Relaxed structures: CaMoO4

One point defect at a time was put into CaMoO4: O vacancy; Ca vacancy; Mo vacancy. The perfect cell has 48 atoms. Its lattice was held, and the atoms relaxed.

CaMoO4 (I41/amd), relaxed in r2SCAN:
{"group": "I4_1/amd", "origin": 2, "cell": {"a": 7.359, "c": 6.598}, "sites": [["Ca", "4b", 0, 0.25, 0.375], ["Mo", "4a", 0, 0.25, 0.875], ["O", "16h", 0, 0.0615, 0.7094]]}

CaMoO4 (I41/amd), relaxed in r2SCAN+rVV10:
{"group": "I4_1/amd", "origin": 2, "cell": {"a": 7.324, "c": 6.572}, "sites": [["Ca", "4b", 0, 0.25, 0.375], ["Mo", "4a", 0, 0.25, 0.875], ["O", "16h", 0, 0.0608, 0.7088]]}

A neutral O vacancy in CaMoO4 (I41/amd), 48-atom cell, relaxed in r2SCAN:
47
Lattice="7.3588 0 6.5981 7.3588 0 -6.5981 0 7.3588 6.5981" pbc="T T T"
O 7.386 1.366 -4.384
Mo 7.35 3.66 -1.647
O 11.038 2.28 -1.092
O 7.333 5.06 -0.569
O 7.395 2.279 -0.549
Ca 7.35 7.35 0.009
O 2.299 0.076 0.499
O 5.059 0.076 0.499
O 9.651 0.01 0.616
O 12.425 0.01 0.616
O 5.103 3.652 1.087
O 9.655 3.674 1.087
Mo 3.679 0.077 1.605
Mo 11.038 0.007 1.707
Ca 7.364 3.658 1.657
O 7.331 1.366 2.214
O 7.387 5.956 2.215
O 11.038 6.01 2.636
O 3.679 1.399 2.774
O 11.038 1.393 2.821
O 3.679 6.001 2.83
Ca 11.038 3.755 3.226
Ca 3.679 3.68 3.301
Mo 7.37 7.343 3.309
O 8.75 3.611 3.848
O 13.327 3.611 3.848
O 1.383 3.686 3.867
O 5.975 3.686 3.867
O 8.748 7.345 4.415
O 5.97 7.356 4.386
Ca 11.038 7.335 4.946
Mo 7.368 3.66 4.951
Ca 3.679 7.318 4.952
O 11.038 5.009 5.307
O 3.679 5.063 5.501
O 7.322 2.279 6.049
O 7.385 5.06 6.029
Mo 3.679 3.671 6.588
Ca 7.368 7.35 6.607
Mo 11.038 3.88 6.677
O 5.063 3.674 7.685
O 9.614 3.652 7.685
Ca 7.354 3.658 8.255
O 7.331 5.956 8.813
Mo 7.347 7.343 9.907
O 5.97 7.345 11.013
O 8.747 7.356 10.984

A neutral O vacancy in CaMoO4 (I41/amd), 48-atom cell, relaxed in PBEsol:
47
Lattice="7.3419 0 6.555 7.3419 0 -6.555 0 7.3419 6.555" pbc="T T T"
O 7.37 1.369 -4.364
O 5.952 0 -2.191
Mo 7.331 3.653 -1.637
O 11.013 2.27 -1.092
O 7.317 5.054 -0.559
O 7.377 2.27 -0.538
Ca 7.333 7.334 0.008
O 2.289 0.072 0.489
O 5.053 0.072 0.489
O 9.623 0.006 0.605
O 12.403 0.006 0.605
O 5.096 3.644 1.079
O 9.629 3.665 1.089
Mo 3.671 0.077 1.594
Ca 7.35 3.651 1.647
O 7.314 1.369 2.191
O 7.368 5.938 2.194
O 11.013 5.992 2.627
O 3.671 1.402 2.763
O 11.013 1.385 2.805
O 3.671 5.978 2.829
Ca 11.013 3.74 3.204
Ca 3.671 3.67 3.288
Mo 7.353 7.327 3.286
O 8.736 3.605 3.816
O 13.29 3.605 3.816
O 1.383 3.677 3.834
O 5.959 3.677 3.834
O 8.732 0 4.364
O 8.732 7.329 4.392
Mo 7.353 3.653 4.918
Ca 3.671 7.3 4.919
Ca 11.013 7.32 4.909
O 11.013 5.007 5.267
O 3.671 5.054 5.462
O 7.307 2.27 6.017
O 7.367 5.054 5.996
Mo 3.671 3.661 6.547
Mo 11.013 3.884 6.636
Ca 7.351 7.334 6.563
O 9.588 3.644 7.634
O 5.055 3.665 7.644
Ca 7.334 3.651 8.202
Mo 11.013 7.336 8.25
O 7.315 5.938 8.749
Mo 7.331 7.327 9.841
O 5.952 7.329 10.947

A neutral O vacancy in CaMoO4 (I41/amd), 48-atom cell, relaxed in r2SCAN+rVV10:
47
Lattice="7.3239 0 6.5717 7.3239 0 -6.5717 0 7.3239 6.5717" pbc="T T T"
O 7.352 1.364 -4.37
O 5.936 -0.001 -2.197
Mo 7.316 3.642 -1.642
O 10.986 2.273 -1.096
O 7.293 5.039 -0.563
O 7.371 2.261 -0.545
Ca 7.316 7.313 0.01
O 2.282 0.072 0.502
O 5.041 0.072 0.502
O 9.601 0.013 0.607
O 12.371 0.013 0.607
O 5.083 3.614 1.079
O 9.604 3.666 1.083
Mo 3.662 0.076 1.607
Ca 7.331 3.64 1.648
Mo 10.986 0.011 1.7
O 7.296 1.364 2.201
O 7.349 5.922 2.202
O 10.986 5.979 2.645
O 3.662 1.399 2.773
O 10.986 1.395 2.816
O 3.662 5.97 2.817
Ca 10.986 3.734 3.209
Ca 3.662 3.667 3.284
Mo 7.334 7.307 3.296
O 8.714 3.586 3.828
O 13.258 3.586 3.828
O 1.382 3.676 3.844
O 5.942 3.676 3.844
O 8.711 -0.001 4.375
O 8.711 7.307 4.401
Mo 7.332 3.642 4.929
Ca 3.662 7.313 4.942
Ca 10.986 7.3 4.932
O 10.986 4.981 5.288
O 3.662 5.057 5.473
O 7.277 2.261 6.026
O 7.355 5.039 6.009
Mo 3.662 3.664 6.556
Mo 10.986 3.836 6.641
Ca 7.332 7.313 6.582
O 9.564 3.614 7.651
O 5.043 3.666 7.654
Ca 7.317 3.64 8.22
O 7.299 5.922 8.774
Mo 7.313 7.307 9.868
O 5.937 7.307 10.973

A neutral Ca vacancy in CaMoO4 (I41/amd), 48-atom cell, spin-polarized, relaxed in r2SCAN:
{"group": "I-42m", "cell": {"a": 10.407, "c": 13.196}, "sites": [["Ca", "2a", 0, 0, 0], ["Ca", "4d", 0, 0.5, 0.25], ["Ca", "8i", 0.2496, 0.2496, 0.8803], ["Mo", "4c", 0, 0.5, 0], ["Mo", "4e", 0, 0, 0.2496], ["Mo", "8i", 0.247, 0.247, 0.1274], ["O", "8i", 0.094, 0.094, 0.8325], ["O", "8i", 0.0992, 0.0992, 0.3262], ["O", "8i", 0.153, 0.153, 0.0434], ["O", "8i", 0.1612, 0.1612, 0.5455], ["O", "16j", 0.0936, 0.4054, 0.9172], ["O", "16j", 0.1532, 0.3428, 0.211]]}

A neutral Ca vacancy in CaMoO4 (I41/amd), 48-atom cell, spin-polarized, relaxed in PBEsol:
{"group": "I-42m", "cell": {"a": 10.383, "c": 13.11}, "sites": [["Ca", "2a", 0, 0, 0], ["Ca", "4d", 0, 0.5, 0.25], ["Ca", "8i", 0.2491, 0.2491, 0.3793], ["Mo", "4c", 0, 0.5, 0], ["Mo", "4e", 0, 0, 0.2478], ["Mo", "8i", 0.2477, 0.2477, 0.1274], ["O", "8i", 0.0949, 0.0949, 0.8353], ["O", "8i", 0.1, 0.1, 0.3225], ["O", "8i", 0.1525, 0.1525, 0.0445], ["O", "8i", 0.1612, 0.1612, 0.5431], ["O", "16j", 0.094, 0.405, 0.9168], ["O", "16j", 0.1539, 0.3451, 0.7108]]}

A neutral Ca vacancy in CaMoO4 (I41/amd), 48-atom cell, spin-polarized, relaxed in r2SCAN+rVV10:
{"group": "I-42m", "cell": {"a": 10.358, "c": 13.143}, "sites": [["Ca", "2a", 0, 0, 0], ["Ca", "4d", 0, 0.5, 0.25], ["Ca", "8i", 0.2491, 0.2491, 0.8796], ["Mo", "4c", 0, 0.5, 0], ["Mo", "4e", 0, 0, 0.2508], ["Mo", "8i", 0.2478, 0.2478, 0.1268], ["O", "8i", 0.0941, 0.0941, 0.8319], ["O", "8i", 0.0996, 0.0996, 0.3277], ["O", "8i", 0.1535, 0.1535, 0.0421], ["O", "8i", 0.1593, 0.1593, 0.5454], ["O", "16j", 0.094, 0.4051, 0.9168], ["O", "16j", 0.1531, 0.3433, 0.2109]]}

A neutral Mo vacancy in CaMoO4 (I41/amd), 48-atom cell, spin-polarized, relaxed in r2SCAN:
{"group": "I-42m", "cell": {"a": 10.407, "c": 13.196}, "sites": [["Ca", "4c", 0, 0.5, 0], ["Ca", "4e", 0, 0, 0.2347], ["Ca", "8i", 0.2493, 0.2493, 0.8811], ["Mo", "2b", 0, 0, 0.5], ["Mo", "4d", 0, 0.5, 0.25], ["Mo", "8i", 0.2482, 0.2482, 0.6297], ["O", "8i", 0.072, 0.072, 0.9444], ["O", "8i", 0.0952, 0.0952, 0.4184], ["O", "8i", 0.1554, 0.1554, 0.7157], ["O", "8i", 0.1575, 0.1575, 0.2116], ["O", "16j", 0.0913, 0.4028, 0.833], ["O", "16j", 0.1536, 0.3414, 0.546]]}

A neutral Mo vacancy in CaMoO4 (I41/amd), 48-atom cell, spin-polarized, relaxed in PBEsol:
{"group": "I-42m", "cell": {"a": 10.383, "c": 13.11}, "sites": [["Ca", "4c", 0, 0.5, 0], ["Ca", "4e", 0, 0, 0.2334], ["Ca", "8i", 0.2494, 0.2494, 0.8813], ["Mo", "2b", 0, 0, 0.5], ["Mo", "4d", 0, 0.5, 0.25], ["Mo", "8i", 0.2479, 0.2479, 0.6299], ["O", "8i", 0.0715, 0.0715, 0.9442], ["O", "8i", 0.0957, 0.0957, 0.4181], ["O", "8i", 0.1549, 0.1549, 0.7167], ["O", "8i", 0.1573, 0.1573, 0.2121], ["O", "16j", 0.0916, 0.4024, 0.8335], ["O", "16j", 0.1532, 0.3416, 0.5457]]}

A neutral Mo vacancy in CaMoO4 (I41/amd), 48-atom cell, spin-polarized, relaxed in r2SCAN+rVV10:
{"group": "I-42m", "cell": {"a": 10.358, "c": 13.143}, "sites": [["Ca", "4c", 0, 0.5, 0], ["Ca", "4e", 0, 0, 0.2358], ["Ca", "8i", 0.248, 0.248, 0.8818], ["Mo", "2b", 0, 0, 0.5], ["Mo", "4d", 0, 0.5, 0.25], ["Mo", "8i", 0.2482, 0.2482, 0.63], ["O", "8i", 0.0723, 0.0723, 0.9444], ["O", "8i", 0.0956, 0.0956, 0.418], ["O", "8i", 0.1549, 0.1549, 0.7164], ["O", "8i", 0.1572, 0.1572, 0.2123], ["O", "16j", 0.0913, 0.4021, 0.8333], ["O", "16j", 0.1533, 0.3419, 0.546]]}
